Relaxed structures from a DFT study of the intrinsic stacking fault on (111) in a random diamond-cubic Si0.667Ge0.333 alloy

They can include metastable forms and reference structures, such as a clean host or a free molecule. Learned potentials proposed many of the starting structures, and made any amorphous part.

The alloy (Ge48Si96), relaxed in r2SCAN:
144
Lattice="11.6972 -6.7534 0 0 13.5067 0 -1.9495 1.1256 19.1401" pbc="T T T"
Ge 1.951 -1.113 0.405
Si 5.831 -1.097 0.416
Si 9.776 -1.12 0.418
Si 0.034 2.228 0.355
Si 3.922 2.262 0.365
Si 7.803 2.295 0.378
Si 1.925 5.595 0.41
Si 5.865 5.609 0.435
Ge 9.749 5.636 0.417
Ge -0.016 9 0.396
Ge 3.86 9.01 0.443
Si 7.793 8.975 0.387
Si 5.808 -1.153 2.795
Si 9.761 -1.119 2.789
Ge 0.006 2.204 2.77
Ge 3.952 2.234 2.779
Ge 7.823 2.299 2.797
Si 5.847 5.633 2.821
Si 9.756 5.626 2.842
Si 1.978 5.658 2.785
Si 0.001 9.047 2.816
Ge 7.748 8.976 2.792
Si 1.942 12.367 2.83
Si 3.87 9.007 2.856
Ge 9.735 -3.371 3.613
Si 3.888 -0.03 3.578
Ge 7.783 -0.023 3.596
Ge 1.968 3.399 3.584
Si 5.869 3.412 3.626
Si 9.784 3.405 3.63
Si 7.797 6.717 3.599
Ge 0.015 6.779 3.609
Si 3.907 6.765 3.602
Si 1.936 10.132 3.595
Si 5.802 10.129 3.608
Si 0.004 13.468 3.628
Si 9.715 -3.392 6.01
Ge 3.905 0.026 5.973
Si 7.79 -0.024 5.993
Ge 1.954 3.352 6.014
Si 5.901 3.37 5.988
Si 9.747 3.407 5.993
Ge 7.79 6.749 5.998
Si 0.023 6.77 6.005
Si 3.9 6.783 5.969
Ge 1.901 10.119 5.993
Si 5.874 10.113 5.969
Si -0.012 13.507 5.995
Si 9.76 -5.624 6.794
Si 7.789 -2.259 6.762
Si 1.923 1.094 6.799
Si 5.884 1.135 6.754
Ge 9.75 1.133 6.786
Ge -0.038 4.516 6.785
Ge 3.951 4.524 6.797
Si 7.815 4.486 6.798
Si 1.957 7.854 6.797
Si 5.823 7.896 6.779
Ge 3.925 11.234 6.783
Si -0.042 11.281 6.805
Si 5.84 7.878 9.15
Ge 7.796 -2.267 9.169
Si 1.911 1.109 9.154
Ge 5.857 1.106 9.152
Si 9.765 1.111 9.183
Ge -0.017 4.488 9.218
Si 3.943 4.534 9.187
Si 7.818 4.533 9.162
Si 1.983 7.897 9.159
Si 9.741 7.858 9.16
Ge 3.884 11.245 9.222
Si -0.029 11.285 9.166
Si -0.022 2.203 9.942
Si 5.877 5.644 9.935
Si 7.794 8.957 9.922
Si 1.898 12.392 9.945
Si 5.849 -1.135 9.992
Si 9.737 -1.101 9.991
Ge 3.864 2.271 9.959
Ge 7.835 2.278 9.987
Si 9.743 5.636 9.98
Ge 1.986 5.655 10
Ge 0.015 9.015 9.976
Si 3.906 8.971 9.989
Si 5.862 -1.146 12.338
Si 9.771 -1.086 12.339
Ge 0.012 2.206 12.334
Ge 5.853 5.634 12.344
Ge 7.764 8.973 12.321
Ge 1.899 12.358 12.341
Si 3.933 2.276 12.35
Si 7.816 2.28 12.382
Si 9.74 5.612 12.363
Si 1.952 5.675 12.398
Si -0.012 9.001 12.388
Si 3.873 8.994 12.357
Ge 9.744 -3.345 13.122
Ge 3.912 0.013 13.11
Si 5.868 3.364 13.121
Si 1.932 10.096 13.149
Si 5.81 10.128 13.099
Ge 7.805 0.009 13.166
Ge 1.98 3.399 13.175
Si 9.754 3.378 13.172
Si 7.823 6.727 13.173
Si -0.006 6.763 13.159
Si 3.892 6.773 13.158
Si -0.041 13.476 13.189
Ge 5.872 -3.366 15.493
Ge 3.892 0.055 15.545
Ge 5.889 3.369 15.519
Si 9.763 3.368 15.547
Si -0.039 6.735 15.525
Si 7.841 6.722 15.533
Si 3.898 6.753 15.505
Si 1.904 10.142 15.506
Ge 9.754 -3.38 15.563
Si 7.813 0.009 15.569
Si 1.912 3.373 15.574
Si -0.008 13.497 15.552
Si 7.803 -2.219 16.328
Si 5.884 1.119 16.344
Si 9.752 1.126 16.345
Ge 3.881 4.51 16.348
Si 7.844 4.504 16.333
Ge 5.865 7.839 16.341
Si 9.752 7.847 16.339
Ge 1.931 7.877 16.294
Si -0.008 11.256 16.328
Ge 3.86 11.252 16.312
Si 1.908 1.145 16.351
Si 0.01 4.523 16.359
Si 9.748 -5.614 18.712
Ge 7.803 -2.259 18.739
Si 9.755 1.093 18.735
Si 1.968 1.151 18.731
Si 0.016 4.495 18.743
Si 7.778 4.506 18.71
Si -0.014 11.262 18.71
Ge 3.905 -2.233 18.759
Ge 5.862 1.142 18.758
Si 3.909 4.517 18.764
Ge 1.942 7.835 18.755
Si 5.82 7.875 18.762

The alloy (Ge48Si96), relaxed in r2SCAN:
144
Lattice="11.6972 -6.7534 0 0 13.5067 0 0 -2.2511 19.1408" pbc="T T T"
Si 7.812 -4.536 0.427
Si 1.944 -1.127 0.355
Si 5.84 -1.095 0.375
Si 9.767 -1.107 0.391
Si 0.037 2.214 0.394
Si 3.909 2.243 0.402
Si 7.801 2.287 0.418
Ge 11.682 2.265 0.405
Ge 1.9 5.597 0.418
Ge 5.886 5.61 0.437
Si 9.759 5.631 0.364
Ge 3.855 9.035 0.441
Si 7.764 -4.544 2.803
Ge 1.949 -1.17 2.771
Ge 5.897 -1.136 2.782
Ge 9.773 -1.083 2.803
Si 0.014 2.248 2.774
Si 3.935 2.286 2.782
Si 7.799 2.265 2.808
Ge 9.701 5.604 2.778
Si 1.942 5.667 2.829
Si 0.005 9.004 2.834
Si 5.834 5.63 2.853
Si 3.88 8.994 2.853
Ge 11.682 -6.747 3.618
Si 5.84 -3.407 3.572
Ge 9.737 -3.407 3.595
Ge 3.914 0.027 3.584
Si 7.818 0.041 3.617
Si 9.747 3.345 3.591
Ge 1.963 3.395 3.606
Si 5.861 3.391 3.606
Si 7.76 6.746 3.62
Si 0.031 6.785 3.635
Si 3.888 6.751 3.588
Si 1.943 10.095 3.635
Si 11.662 -6.767 6.014
Si 9.743 -3.402 5.993
Ge 5.856 -3.35 5.967
Ge 3.9 -0.021 6.014
Si 7.85 -0.002 5.981
Si 11.695 0.034 5.996
Si 1.971 3.39 6.003
Si 5.85 3.407 5.973
Ge 9.739 3.376 5.994
Ge 3.853 6.738 5.988
Si 7.826 6.735 5.979
Si 1.932 10.134 6
Si 7.834 -2.238 6.747
Si 9.738 -5.634 6.769
Si 3.872 -2.28 6.794
Ge 1.909 1.14 6.789
Ge 5.899 1.148 6.797
Si 9.762 1.114 6.797
Ge 0.003 4.511 6.785
Si 3.905 4.476 6.797
Si 7.772 4.519 6.784
Si 1.909 7.906 6.802
Ge 5.874 7.859 6.781
Si 0.009 11.263 6.797
Ge 7.806 -2.269 9.146
Ge 9.745 -5.643 9.175
Si 3.86 -2.267 9.151
Ge 1.932 1.112 9.222
Si 5.892 1.157 9.187
Si 9.766 1.159 9.161
Si 0.018 4.487 9.182
Si 3.931 4.519 9.16
Si 7.789 4.501 9.153
Si 11.688 4.483 9.162
Si 1.922 7.908 9.164
Ge 5.833 7.868 9.22
Si 1.928 -1.175 9.941
Si 7.826 2.267 9.937
Si 9.743 5.579 9.926
Si 3.848 9.016 9.942
Si 7.797 -4.511 9.989
Si 11.687 -4.478 9.993
Ge 5.814 -1.107 9.957
Ge 9.784 -1.099 9.984
Ge 3.937 2.277 10.002
Si 11.694 2.259 9.976
Ge 1.966 5.638 9.978
Si 5.856 5.592 9.991
Si 7.81 -4.523 12.335
Ge 1.961 -1.173 12.333
Si 5.883 -1.104 12.35
Si 0.024 2.288 12.341
Ge 7.805 2.257 12.345
Ge 9.715 5.593 12.324
Ge 3.849 8.981 12.338
Si 9.766 -1.099 12.379
Si 11.692 2.235 12.357
Si 3.904 2.296 12.401
Si 1.939 5.622 12.391
Si 5.825 5.614 12.36
Ge 11.693 -6.724 13.124
Ge 5.859 -3.366 13.114
Si 7.819 -0.012 13.117
Si 3.882 6.721 13.145
Si 7.761 6.752 13.096
Ge 9.754 -3.371 13.163
Ge 3.93 0.02 13.174
Si 9.776 3.347 13.175
Si 1.944 3.384 13.162
Si 5.844 3.393 13.167
Si 0.004 6.757 13.167
Si 1.909 10.099 13.188
Ge 7.838 -0.004 15.512
Si 9.793 3.343 15.536
Si 1.909 3.356 15.53
Si 5.849 3.373 15.517
Si 0.01 6.751 15.539
Si 3.855 6.768 15.501
Ge 7.826 6.767 15.489
Si 9.762 -3.37 15.566
Ge 5.84 -3.324 15.551
Ge 0.005 -0.005 15.566
Si 3.861 -0.006 15.572
Si 1.94 10.121 15.551
Si 9.754 -5.597 16.338
Si 7.835 -2.251 16.328
Si 9.789 1.125 16.343
Si 0 4.51 16.329
Ge 3.879 4.504 16.285
Ge 7.821 4.469 16.335
Si 1.939 7.879 16.321
Ge 5.815 7.869 16.316
Si 3.854 -2.23 16.357
Si 1.959 1.139 16.362
Ge 5.829 1.123 16.356
Si 0.004 11.224 16.351
Si 11.671 -2.25 18.71
Si 3.887 -2.247 18.743
Ge 7.809 -2.224 18.735
Si 1.961 1.083 18.744
Si 9.717 1.151 18.727
Ge 3.89 4.496 18.739
Si 1.931 7.91 18.702
Si 0.004 11.242 18.733
Ge 9.764 -5.635 18.755
Si 5.851 1.098 18.772
Si 7.833 4.506 18.752
Ge 5.872 7.887 18.765

The alloy (Ge48Si96), relaxed in r2SCAN:
144
Lattice="11.6972 -6.7534 0 0 13.5067 0 1.9495 1.1256 19.1417" pbc="T T T"
Si 11.727 -4.523 0.356
Ge 5.822 -1.079 0.425
Si 9.787 -1.106 0.422
Si 3.899 2.261 0.364
Si 7.83 2.3 0.366
Si 11.688 2.255 0.363
Si 1.919 5.596 0.41
Si 5.881 5.603 0.42
Si 9.756 5.616 0.414
Ge 3.833 9.006 0.436
Ge 7.81 8.96 0.44
Ge 1.931 12.386 0.408
Ge 11.653 -4.53 2.771
Si 9.719 -1.157 2.798
Si 5.836 -1.129 2.842
Ge 3.898 2.212 2.777
Ge 7.858 2.242 2.778
Ge 11.718 2.29 2.787
Si 1.949 5.627 2.785
Si 9.749 5.63 2.807
Si 5.889 5.663 2.794
Si 3.888 9.049 2.84
Si 1.954 12.378 2.836
Si 7.783 9 2.853
Si 9.711 -3.381 3.606
Si 3.895 -0.034 3.631
Si 7.794 -0.027 3.57
Ge 11.682 -0.024 3.608
Ge 1.931 3.383 3.622
Ge 5.869 3.4 3.585
Si 9.772 3.413 3.624
Si 11.695 6.719 3.588
Ge 3.909 6.772 3.602
Si 7.816 6.764 3.612
Si 5.84 10.132 3.584
Si 1.973 10.16 3.635
Si 9.776 -3.395 5.969
Si 3.882 0.002 5.997
Ge 7.807 0.028 5.967
Si 11.689 -0.022 6.002
Si 1.912 3.361 6.016
Ge 5.852 3.351 6.014
Si 9.802 3.372 5.987
Si 3.919 6.765 6
Si 7.803 6.782 5.976
Ge 11.687 6.752 5.992
Ge 5.804 10.118 5.985
Si 1.941 10.162 5.997
Ge 7.825 -2.272 6.779
Si 11.686 -2.258 6.768
Si 1.957 1.129 6.796
Si 5.821 1.092 6.796
Si 9.781 1.138 6.756
Ge 3.859 4.514 6.786
Ge 7.848 4.522 6.798
Si 11.71 4.491 6.801
Ge 1.951 7.886 6.787
Si 5.854 7.853 6.791
Si 9.722 7.897 6.783
Si 3.856 11.28 6.798
Ge 7.783 -2.261 9.22
Ge 11.693 -2.267 9.175
Si 1.94 1.105 9.161
Si 5.81 1.108 9.153
Ge 9.754 1.107 9.154
Ge 3.882 4.488 9.219
Si 7.842 4.533 9.188
Si 11.714 4.536 9.163
Si 1.967 7.864 9.184
Si 5.881 7.896 9.155
Si 9.739 7.878 9.152
Si 3.87 11.284 9.16
Si 11.693 -4.549 9.926
Si 5.798 -1.116 9.944
Si 3.879 2.202 9.94
Si 9.775 5.645 9.938
Si 9.748 -1.135 9.995
Ge 7.764 2.271 9.962
Ge 11.735 2.28 9.984
Si 1.941 5.652 9.992
Ge 5.887 5.656 9.999
Ge 3.917 9.015 9.974
Si 7.805 8.97 9.989
Si 1.947 12.389 9.976
Ge 11.665 -4.534 12.323
Ge 5.798 -1.15 12.342
Si 9.762 -1.146 12.341
Ge 3.913 2.206 12.332
Ge 9.753 5.635 12.345
Si 1.976 5.666 12.34
Si 7.834 2.276 12.354
Si 11.716 2.281 12.379
Si 5.854 5.677 12.399
Si 3.889 9.001 12.386
Si 7.774 8.993 12.358
Si 1.944 12.365 12.357
Si 9.71 -3.38 13.101
Ge 7.81 0.012 13.114
Ge 1.947 3.406 13.123
Si 9.769 3.366 13.124
Si 5.83 10.095 13.149
Si 3.856 -0.031 13.187
Ge 11.708 0.01 13.161
Ge 5.88 3.401 13.174
Si 11.724 6.725 13.169
Si 3.894 6.764 13.16
Si 7.793 6.772 13.164
Si 1.956 10.132 13.168
Ge 9.772 -3.368 15.497
Ge 7.789 0.053 15.549
Ge 9.791 3.373 15.523
Si 3.858 6.737 15.527
Si 11.743 6.72 15.528
Si 7.798 6.751 15.514
Si 1.964 10.122 15.541
Si 5.802 10.14 15.506
Si 3.883 -0.01 15.55
Si 11.716 0.011 15.562
Ge 1.953 3.37 15.564
Si 5.809 3.375 15.571
Ge 7.759 -2.26 16.311
Si 11.702 -2.215 16.321
Si 5.799 1.146 16.341
Si 9.787 1.119 16.33
Si 11.749 4.507 16.338
Ge 9.772 7.835 16.343
Si 1.952 7.883 16.35
Ge 5.83 7.875 16.299
Si 3.888 11.256 16.324
Si 1.948 1.092 16.351
Si 3.905 4.523 16.355
Ge 7.778 4.505 16.357
Ge 11.728 -2.232 18.727
Si 1.914 1.127 18.733
Si 5.821 1.165 18.716
Ge 9.793 1.159 18.736
Si 3.904 4.5 18.738
Si 11.716 4.52 18.722
Si 1.963 7.884 18.745
Si 3.855 11.252 18.705
Ge 7.779 -2.256 18.755
Si 7.808 4.502 18.777
Ge 5.846 7.827 18.762
Si 9.761 7.824 18.764

The alloy (Ge48Si96), relaxed in r2SCAN:
144
Lattice="11.6972 -6.7534 0 0 13.5067 0 0 -2.2511 19.1408" pbc="T T T"
Si 9.759 -5.661 0.345
Si 1.929 1.15 0.329
Ge 3.858 -2.224 0.387
Si 7.807 -2.23 0.42
Si 9.767 1.136 0.354
Si 5.826 1.154 0.356
Si 0.026 4.527 0.39
Si 3.905 4.458 0.403
Si 7.807 4.479 0.392
Ge 11.69 4.5 0.378
Ge 5.898 7.839 0.427
Ge 1.917 7.89 0.397
Ge 1.939 1.128 2.745
Ge 9.706 -5.651 2.755
Si 3.877 -2.307 2.798
Si 7.76 -2.229 2.788
Ge 9.766 1.127 2.774
Ge 5.882 1.152 2.775
Si 3.939 4.533 2.776
Si 7.805 4.507 2.782
Si 0.011 4.557 2.773
Si 1.953 7.881 2.817
Si 5.849 7.869 2.839
Si 0.005 11.2 2.8
Ge 11.681 -6.806 3.61
Si 5.839 -3.383 3.555
Ge 9.744 -3.34 3.583
Ge 3.909 -0.045 3.574
Si 7.816 -0.014 3.599
Ge 1.969 3.426 3.597
Si 5.863 3.421 3.592
Si 9.74 3.395 3.574
Si 7.766 6.727 3.602
Si 0.032 6.764 3.606
Si 3.895 6.762 3.56
Si 1.943 10.106 3.613
Si 11.663 -6.774 6.02
Si 9.741 -3.394 5.998
Ge 5.852 -3.345 5.972
Ge 3.898 -0.028 6.02
Si 7.85 -0.01 5.982
Si 11.693 0.026 5.989
Si 1.97 3.397 6.009
Si 5.854 3.417 5.975
Ge 9.74 3.38 5.995
Ge 3.855 6.738 5.98
Si 7.829 6.728 5.98
Si 1.933 10.131 6
Si 9.739 -5.633 6.765
Si 3.868 -2.284 6.811
Si 7.832 -2.24 6.764
Ge 1.908 1.142 6.788
Ge 5.899 1.149 6.792
Si 9.762 1.112 6.791
Ge 0.002 4.512 6.801
Si 3.906 4.479 6.803
Si 7.775 4.519 6.8
Si 1.907 7.901 6.799
Ge 5.875 7.858 6.782
Si 0.011 11.259 6.809
Ge 9.745 -5.642 9.174
Si 3.859 -2.269 9.165
Ge 7.804 -2.27 9.161
Ge 1.932 1.112 9.223
Si 5.893 1.158 9.185
Si 9.766 1.159 9.158
Si 0.018 4.49 9.195
Si 3.932 4.523 9.165
Si 7.792 4.501 9.166
Si 11.689 4.48 9.172
Si 1.921 7.907 9.161
Ge 5.833 7.869 9.223
Si 7.827 2.265 9.94
Si 9.746 5.583 9.933
Si 3.847 9.014 9.949
Si 7.798 -4.512 9.997
Si 11.687 -4.477 9.996
Si 1.927 -1.173 9.95
Ge 5.812 -1.103 9.965
Ge 9.783 -1.095 9.99
Ge 3.937 2.28 10.001
Si 11.694 2.257 9.979
Ge 1.967 5.642 9.983
Si 5.857 5.596 9.996
Si 7.809 -4.524 12.343
Ge 1.96 -1.169 12.343
Si 0.024 2.289 12.344
Ge 7.805 2.255 12.348
Ge 9.717 5.596 12.332
Ge 3.848 8.979 12.345
Si 5.881 -1.1 12.358
Si 9.764 -1.096 12.385
Si 11.693 2.233 12.361
Si 3.903 2.298 12.4
Si 1.939 5.626 12.395
Si 5.826 5.618 12.364
Ge 11.694 -6.721 13.138
Ge 5.858 -3.366 13.117
Si 7.817 -0.013 13.129
Si 7.763 6.75 13.108
Ge 9.754 -3.369 13.165
Ge 3.928 0.024 13.183
Si 9.776 3.345 13.175
Si 1.944 3.386 13.159
Si 5.844 3.394 13.161
Si 3.884 6.719 13.155
Si 0.004 6.755 13.174
Si 1.908 10.098 13.193
Ge 7.835 -0.009 15.527
Si 9.794 3.338 15.536
Si 1.91 3.361 15.525
Si 5.848 3.372 15.509
Si 0.009 6.747 15.547
Si 3.858 6.764 15.511
Ge 7.828 6.761 15.503
Si 9.762 -3.369 15.567
Ge 5.836 -3.328 15.554
Ge 0.006 -0.001 15.582
Si 3.858 -0.001 15.582
Si 1.939 10.12 15.558
Si 9.753 -5.591 16.341
Si 7.831 -2.262 16.331
Si 9.788 1.123 16.345
Si 0.002 4.506 16.335
Ge 3.882 4.499 16.29
Ge 7.82 4.456 16.334
Si 1.939 7.877 16.321
Ge 5.818 7.869 16.318
Si 0.002 11.223 16.347
Si 3.853 -2.229 16.354
Ge 5.827 1.13 16.354
Si 1.959 1.154 16.365
Ge 9.752 -5.624 18.739
Si 11.674 -2.261 18.703
Si 3.878 -2.201 18.717
Ge 7.794 -2.236 18.72
Si 1.952 1.145 18.732
Si 9.731 1.11 18.71
Ge 3.901 4.458 18.732
Si 7.844 4.453 18.735
Si 1.939 7.878 18.68
Ge 5.871 7.888 18.747
Si 0.005 11.269 18.706
Si 5.854 1.138 18.755

The alloy (Ge48Si96), relaxed in r2SCAN:
144
Lattice="11.6972 -6.7534 0 0 13.5067 0 1.9495 1.1256 19.1404" pbc="T T T"
Si 1.935 1.141 0.336
Si 5.811 1.139 0.34
Si 9.761 1.145 0.346
Si 7.814 -2.239 0.428
Si 11.716 -2.237 0.382
Si 3.892 4.459 0.404
Si 7.815 4.484 0.397
Ge 11.689 4.506 0.384
Ge 5.904 7.841 0.414
Si 9.766 7.849 0.354
Ge 1.92 7.898 0.397
Ge 3.861 11.294 0.402
Si 7.8 -2.259 2.804
Si 11.676 -2.254 2.76
Ge 1.948 1.076 2.757
Ge 5.828 1.077 2.751
Ge 9.727 1.158 2.761
Si 3.892 4.514 2.774
Si 7.836 4.533 2.786
Si 11.702 4.493 2.811
Si 1.952 7.925 2.812
Si 5.887 7.892 2.817
Ge 9.751 7.875 2.772
Si 3.887 11.24 2.822
Si 9.752 -3.359 3.582
Si 3.892 -0.047 3.614
Si 7.796 -0.024 3.556
Ge 11.716 -0.003 3.598
Ge 1.937 3.381 3.597
Ge 5.862 3.391 3.559
Si 9.756 3.414 3.605
Si 11.691 6.718 3.58
Ge 3.912 6.777 3.594
Si 7.791 6.756 3.604
Si 1.943 10.143 3.614
Si 5.847 10.131 3.562
Si 9.782 -3.393 5.966
Si 3.882 0.001 5.996
Ge 7.802 0.029 5.968
Si 11.689 -0.022 6.008
Si 1.913 3.362 6.013
Ge 5.851 3.352 6.01
Si 9.797 3.371 5.988
Si 3.918 6.769 6.009
Si 7.804 6.784 5.982
Ge 11.692 6.75 5.997
Ge 5.808 10.116 5.981
Si 1.941 10.158 5.997
Ge 7.828 -2.272 6.781
Si 11.689 -2.258 6.773
Si 1.961 1.132 6.8
Si 5.819 1.094 6.8
Si 9.779 1.138 6.761
Ge 3.859 4.516 6.791
Ge 7.847 4.522 6.806
Si 11.709 4.487 6.805
Ge 1.951 7.887 6.803
Si 5.855 7.853 6.801
Si 9.726 7.899 6.787
Si 3.857 11.278 6.798
Ge 7.784 -2.262 9.222
Ge 11.695 -2.268 9.179
Si 1.941 1.105 9.165
Si 5.808 1.109 9.157
Ge 9.753 1.107 9.159
Ge 3.883 4.487 9.224
Si 7.84 4.532 9.195
Si 11.713 4.534 9.167
Si 1.968 7.865 9.198
Si 5.88 7.898 9.164
Si 9.74 7.878 9.156
Si 3.87 11.282 9.161
Si 11.693 -4.55 9.931
Si 5.796 -1.117 9.943
Si 3.877 2.202 9.948
Si 9.774 5.643 9.942
Si 9.747 -1.136 9.996
Ge 7.76 2.269 9.967
Ge 11.731 2.279 9.994
Si 1.94 5.651 9.997
Ge 5.885 5.656 10.005
Ge 3.916 9.017 9.985
Si 7.805 8.97 9.993
Si 1.946 12.387 9.976
Ge 11.665 -4.535 12.329
Ge 5.797 -1.152 12.34
Si 9.759 -1.147 12.341
Ge 3.91 2.207 12.34
Si 1.974 5.665 12.345
Si 7.831 2.275 12.359
Si 11.713 2.28 12.389
Ge 9.753 5.633 12.35
Si 5.852 5.676 12.404
Si 3.889 9.002 12.397
Si 7.774 8.993 12.363
Si 1.944 12.363 12.358
Si 9.711 -3.379 13.104
Ge 7.808 0.01 13.114
Ge 1.946 3.409 13.133
Si 9.765 3.364 13.133
Si 3.857 -0.032 13.186
Ge 11.705 0.008 13.166
Ge 5.879 3.402 13.183
Si 11.727 6.723 13.172
Si 3.893 6.764 13.165
Si 7.794 6.772 13.167
Si 1.955 10.134 13.176
Si 5.834 10.098 13.156
Ge 9.775 -3.368 15.5
Si 3.886 -0.009 15.549
Ge 7.787 0.051 15.549
Ge 9.785 3.37 15.533
Si 3.86 6.738 15.531
Si 11.746 6.718 15.532
Si 7.8 6.75 15.515
Si 5.808 10.144 15.514
Si 11.714 0.009 15.568
Ge 1.956 3.376 15.577
Si 5.81 3.378 15.582
Si 1.962 10.126 15.551
Ge 7.767 -2.256 16.32
Si 11.701 -2.216 16.332
Si 1.953 1.095 16.345
Si 5.799 1.146 16.339
Si 9.781 1.113 16.332
Si 11.741 4.504 16.342
Ge 9.775 7.834 16.334
Si 1.951 7.884 16.343
Ge 5.832 7.877 16.293
Si 3.89 11.259 16.326
Si 3.907 4.527 16.365
Ge 7.777 4.508 16.366
Ge 11.7 -2.253 18.725
Si 1.957 1.14 18.704
Ge 9.742 1.134 18.723
Si 5.822 1.17 18.696
Si 3.898 4.514 18.731
Si 11.682 4.493 18.704
Ge 5.85 7.837 18.735
Si 9.801 7.833 18.734
Si 1.924 7.87 18.713
Si 3.891 11.264 18.688
Ge 7.82 -2.237 18.751
Si 7.801 4.514 18.771

The alloy (Ge48Si96), relaxed in r2SCAN:
144
Lattice="11.6972 -6.7534 0 0 13.5067 0 -1.9495 1.1256 19.1406" pbc="T T T"
Si 1.927 1.14 0.326
Si 5.813 1.155 0.347
Ge 3.867 -2.216 0.404
Si 7.806 -2.241 0.415
Si 9.766 1.145 0.351
Si 0.022 4.521 0.382
Si 3.907 4.463 0.415
Si 7.807 4.477 0.396
Ge 5.897 7.841 0.422
Si 9.767 7.841 0.351
Ge 1.928 7.891 0.387
Ge -0.012 11.261 0.383
Ge 1.931 1.081 2.743
Si 7.763 -2.276 2.78
Ge 5.803 1.15 2.762
Ge 9.762 1.171 2.767
Si 0.008 4.519 2.759
Si 3.938 4.539 2.794
Si 7.798 4.503 2.786
Ge 9.745 7.824 2.766
Si 1.996 7.907 2.799
Si 5.854 7.873 2.831
Si 0.001 11.245 2.811
Si 3.891 11.242 2.826
Ge 9.746 -3.369 3.588
Si 3.884 -0.03 3.569
Ge 7.787 -0.02 3.592
Ge 1.967 3.391 3.559
Si 5.859 3.411 3.599
Si 9.743 3.425 3.606
Si 7.769 6.73 3.58
Ge 0.052 6.765 3.604
Si 3.912 6.774 3.592
Si 1.943 10.131 3.576
Si 5.841 10.115 3.591
Si -0.003 13.462 3.611
Si 9.715 -3.391 6.007
Ge 3.9 0.03 5.977
Si 7.788 -0.021 6.003
Ge 1.949 3.351 6.01
Si 5.9 3.372 5.984
Si 9.74 3.409 5.989
Ge 7.792 6.748 5.999
Si 0.023 6.768 6.014
Si 3.901 6.788 5.976
Ge 1.906 10.115 5.992
Si 5.878 10.111 5.974
Si -0.013 13.505 5.994
Si 9.761 -5.622 6.795
Si 7.791 -2.259 6.769
Si 1.918 1.095 6.805
Si 5.88 1.139 6.761
Ge 9.748 1.136 6.792
Ge -0.04 4.515 6.794
Ge 3.947 4.524 6.799
Si 7.811 4.486 6.804
Si 1.956 7.854 6.808
Si 5.826 7.896 6.791
Ge 3.927 11.235 6.788
Si -0.044 11.279 6.801
Ge 7.797 -2.268 9.175
Si 1.909 1.11 9.16
Ge 5.855 1.107 9.159
Si 9.766 1.113 9.19
Ge -0.017 4.487 9.226
Si 3.942 4.532 9.189
Si 7.816 4.533 9.167
Si 1.984 7.898 9.168
Si 5.842 7.877 9.16
Si 9.741 7.858 9.162
Ge 3.886 11.245 9.227
Si -0.029 11.283 9.163
Si -0.022 2.202 9.95
Si 5.877 5.641 9.94
Si 7.797 8.957 9.931
Si 1.898 12.39 9.945
Si 5.851 -1.136 9.996
Si 9.738 -1.101 9.995
Ge 3.863 2.271 9.966
Ge 7.835 2.278 9.994
Si 9.745 5.635 9.977
Ge 1.988 5.654 10.005
Ge 0.017 9.016 9.983
Si 3.909 8.97 9.997
Si 5.862 -1.147 12.343
Si 9.771 -1.087 12.344
Ge 0.011 2.206 12.342
Ge 5.855 5.631 12.347
Ge 7.769 8.972 12.329
Ge 1.899 12.356 12.342
Si 3.932 2.275 12.358
Si 7.816 2.279 12.389
Si 9.743 5.611 12.359
Si 1.954 5.675 12.403
Si -0.011 9.002 12.395
Si 3.877 8.994 12.364
Ge 9.745 -3.342 13.135
Ge 3.909 0.011 13.116
Si 5.867 3.364 13.131
Si 5.813 10.127 13.107
Ge 7.804 0.008 13.17
Ge 1.978 3.401 13.182
Si 9.752 3.381 13.177
Si 7.825 6.723 13.172
Si -0.007 6.763 13.162
Si 3.895 6.771 13.162
Si 1.932 10.097 13.154
Si -0.042 13.475 13.189
Ge 5.876 -3.369 15.502
Ge 5.884 3.369 15.531
Si -0.041 6.738 15.529
Si 7.842 6.718 15.531
Si 3.9 6.75 15.508
Si 1.904 10.143 15.511
Ge 9.754 -3.375 15.58
Si 7.811 0.009 15.573
Ge 3.887 0.051 15.552
Si 1.909 3.377 15.581
Si 9.758 3.374 15.552
Si -0.012 13.498 15.551
Si 7.803 -2.217 16.338
Si 1.902 1.146 16.345
Si 5.88 1.115 16.339
Si 9.749 1.131 16.341
Si 7.839 4.504 16.342
Ge 5.872 7.833 16.338
Si 9.749 7.848 16.337
Ge 1.934 7.875 16.285
Ge 3.865 11.247 16.314
Si -0.01 11.259 16.33
Si 0.011 4.53 16.37
Ge 3.876 4.509 16.356
Si 9.753 -5.616 18.693
Ge 7.802 -2.255 18.734
Ge 3.918 -2.243 18.742
Ge 5.842 1.139 18.733
Si 9.725 1.118 18.709
Si 1.926 1.172 18.704
Si 0.006 4.519 18.739
Si 7.781 4.493 18.706
Ge 1.957 7.833 18.725
Si 5.897 7.829 18.741
Si -0.007 11.263 18.693
Si 3.902 4.517 18.756
